Relaxed structures: F-43m BN(100) on Pbca HfO2(010)

4 cells of BN(100) on 1 of HfO2(010), with [01-1] along [100]; the film is strained by +2.1% and −1.4% in the plane and −0.1% along its normal. The learned potential PET-MAD placed the film on the substrate, for up to three pairs of terminations. DFT then relaxed up to 6 Å on each side of the interface, with the rest of the substrate held and the rest of the film rigid, and the same atoms of each slab alone.

The strained slab of F-43m BN(100) alone (32 B and 32 N atoms), relaxed in r2SCAN+rVV10:
64
Lattice="5.037 0 0 0 5.2138 0 0 0 28" pbc="T T F"
N 0.101 0.035 6.83
N 2.619 2.642 6.83
B 0.101 1.041 7.741
B 2.619 1.637 7.741
B 2.619 3.648 7.74
B 0.101 4.243 7.741
N 1.36 1.339 8.586
N 3.879 1.339 8.586
N 1.36 3.946 8.586
N 3.879 3.946 8.585
B 1.378 0.036 9.493
B 3.861 0.035 9.493
B 1.343 2.643 9.494
B 3.897 2.643 9.493
N 0.1 0.036 10.395
N 2.619 0.036 10.402
N 0.102 2.643 10.402
N 2.62 2.643 10.395
B 0.101 1.339 11.293
B 2.619 1.339 11.293
B 0.101 3.946 11.293
B 2.619 3.946 11.293
N 1.36 1.339 12.197
N 3.879 1.339 12.197
N 1.36 3.946 12.197
N 3.879 3.946 12.197
B 1.36 0.036 13.096
B 3.879 0.036 13.096
B 1.36 2.643 13.096
B 3.879 2.643 13.096
N 0.101 0.036 14
N 2.619 0.036 14
N 0.101 2.643 14
N 2.619 2.643 14
B 0.101 1.339 14.899
B 2.619 1.339 14.899
B 0.101 3.946 14.899
B 2.619 3.946 14.899
N 1.36 1.339 15.803
N 3.879 1.339 15.803
N 1.36 3.946 15.803
N 3.879 3.946 15.803
B 1.36 0.036 16.702
B 3.879 0.036 16.702
B 1.36 2.643 16.702
B 3.879 2.643 16.702
N 0.101 0.036 17.604
N 2.619 0.035 17.61
N 0.1 2.642 17.61
N 2.619 2.643 17.604
B 0.101 1.32 18.487
B 2.619 1.36 18.487
B 2.62 3.927 18.487
B 0.101 3.966 18.487
N 1.359 1.339 19.412
N 3.878 1.339 19.412
N 1.36 3.946 19.412
N 3.877 3.946 19.412
B 1.631 0.036 20.23
B 3.603 0.037 20.23
B 1.085 2.643 20.23
B 4.149 2.643 20.23
N 2.618 0.037 21.187
N 0.099 2.644 21.187

The interface (32 B, 16 Hf, 32 N and 32 O atoms), relaxed in r2SCAN+rVV10:
112
Lattice="5.037 0 0 0 5.2138 0 0 0 48" pbc="T T F"
O 2.057 3.417 7.182
O 4.573 4.408 7.185
Hf 3.691 2.945 8.19
Hf 1.172 4.876 8.189
O 2.486 1.197 8.997
O 5.004 1.41 8.998
O 0.038 3.901 9.611
O 2.557 3.921 9.61
Hf 3.79 0.232 10.446
Hf 1.271 2.375 10.446
O 0.634 0.657 11.388
O 3.152 1.951 11.39
O 0.655 3.249 12.204
O 3.173 4.573 12.204
Hf 3.807 2.79 13.145
Hf 1.288 5.031 13.145
O 5.025 1.242 14.059
O 2.506 1.365 14.059
O 2.531 3.849 14.528
O 0.012 3.972 14.528
Hf 3.749 0.183 15.442
Hf 1.23 2.424 15.442
O 1.856 0.645 16.376
O 4.375 1.962 16.376
O 1.856 3.252 17.195
O 4.375 4.569 17.195
Hf 3.749 2.79 18.129
Hf 1.23 5.031 18.129
O 2.531 1.242 19.043
O 0.012 1.365 19.043
O 5.025 3.849 19.512
O 2.506 3.972 19.512
Hf 3.807 0.183 20.426
Hf 1.288 2.424 20.426
O 0.672 0.648 21.355
O 3.191 1.959 21.354
O 0.676 3.278 22.18
O 3.195 4.543 22.18
Hf 3.838 2.756 23.107
Hf 1.319 5.065 23.107
O 2.659 1.254 23.964
O 0.14 1.353 23.966
O 2.517 3.788 24.557
O 5.036 4.035 24.556
Hf 3.697 0.124 25.473
Hf 1.177 2.489 25.48
O 1.569 0.557 25.909
O 4.086 2.055 25.911
B 1.475 0.103 27.186
B 3.993 2.508 27.188
N 2.735 2.627 27.782
N 0.232 2.657 27.771
N 0.219 5.197 27.782
N 2.75 5.167 27.771
B 0.228 1.303 28.675
B 2.75 1.306 28.673
B 0.229 3.922 28.681
B 2.749 3.903 28.681
N 1.491 1.306 29.575
N 4.008 1.302 29.579
N 1.489 3.909 29.592
N 4.008 3.911 29.595
B 1.495 2.612 30.478
B 4.014 2.614 30.481
B 1.496 5.208 30.479
B 4.013 5.208 30.479
N 0.236 0.001 31.381
N 2.755 0.001 31.381
N 0.236 2.607 31.381
N 2.755 2.607 31.381
B 0.237 1.304 32.28
B 2.755 1.304 32.28
B 0.237 3.911 32.28
B 2.755 3.911 32.28
N 1.496 1.304 33.183
N 4.014 1.304 33.183
N 1.496 3.911 33.183
N 4.014 3.911 33.183
B 1.496 0.001 34.083
B 4.014 0.001 34.083
B 1.496 2.607 34.083
B 4.014 2.607 34.083
N 0.236 0.001 34.986
N 2.755 0.001 34.986
N 0.236 2.607 34.986
N 2.755 2.607 34.986
B 0.237 1.304 35.885
B 2.755 1.304 35.885
B 0.237 3.911 35.885
B 2.755 3.911 35.885
N 1.496 1.304 36.789
N 4.014 1.304 36.789
N 1.496 3.911 36.789
N 4.014 3.911 36.789
B 1.496 0 37.67
B 4.015 0.001 37.674
B 1.496 2.608 37.674
B 4.015 2.607 37.67
N 0.252 0 38.582
N 2.739 0.001 38.582
N 0.221 2.607 38.582
N 2.771 2.607 38.582
B 0.237 1.304 39.485
B 2.755 1.306 39.484
B 0.237 3.912 39.484
B 2.755 3.911 39.485
N 1.495 1.332 40.399
N 4.013 1.28 40.395
N 1.494 3.887 40.395
N 4.013 3.939 40.399
B 4.012 0.004 40.765
B 1.493 2.61 40.765

The strained slab of F-43m BN(100) alone (32 B and 32 N atoms), relaxed in r2SCAN+rVV10:
64
Lattice="5.037 0 0 0 5.2138 0 0 0 26.88" pbc="T T F"
B 1.532 0.002 6.722
B 4.051 2.609 6.723
N 0.275 0.002 7.133
N 2.79 0.002 7.133
N 0.271 2.609 7.133
N 2.793 2.608 7.133
B 0.274 1.305 8.028
B 2.793 1.305 8.028
B 0.273 3.912 8.028
B 2.791 3.912 8.027
N 1.533 1.317 8.943
N 4.052 1.292 8.944
N 1.532 3.899 8.944
N 4.05 3.924 8.943
B 1.532 0.001 9.838
B 4.051 0.001 9.838
B 1.532 2.608 9.838
B 4.05 2.609 9.838
N 0.273 0.001 10.743
N 2.791 0.001 10.743
N 0.273 2.608 10.743
N 2.791 2.608 10.743
B 0.273 1.305 11.642
B 2.791 1.305 11.642
B 0.273 3.912 11.642
B 2.791 3.912 11.642
N 1.532 1.305 12.546
N 4.051 1.305 12.546
N 1.532 3.912 12.546
N 4.051 3.912 12.546
B 1.532 0.001 13.445
B 4.051 0.001 13.445
B 1.532 2.608 13.445
B 4.051 2.608 13.445
N 0.273 0.001 14.348
N 2.791 0.001 14.348
N 0.273 2.608 14.348
N 2.791 2.608 14.348
B 0.273 1.305 15.247
B 2.791 1.305 15.247
B 0.273 3.912 15.247
B 2.791 3.912 15.247
N 1.532 1.305 16.151
N 4.051 1.305 16.151
N 1.532 3.912 16.151
N 4.051 3.912 16.151
B 1.533 0.001 17.032
B 4.051 0.002 17.036
B 1.532 2.609 17.036
B 4.051 2.608 17.032
N 0.288 0.001 17.944
N 2.775 0.001 17.944
N 0.257 2.608 17.944
N 2.807 2.608 17.944
B 0.273 1.305 18.847
B 2.792 1.306 18.846
B 0.273 3.913 18.846
B 2.791 3.912 18.847
N 1.531 1.333 19.761
N 4.049 1.281 19.757
N 1.53 3.888 19.757
N 4.05 3.94 19.761
B 4.048 0.004 20.127
B 1.53 2.611 20.127
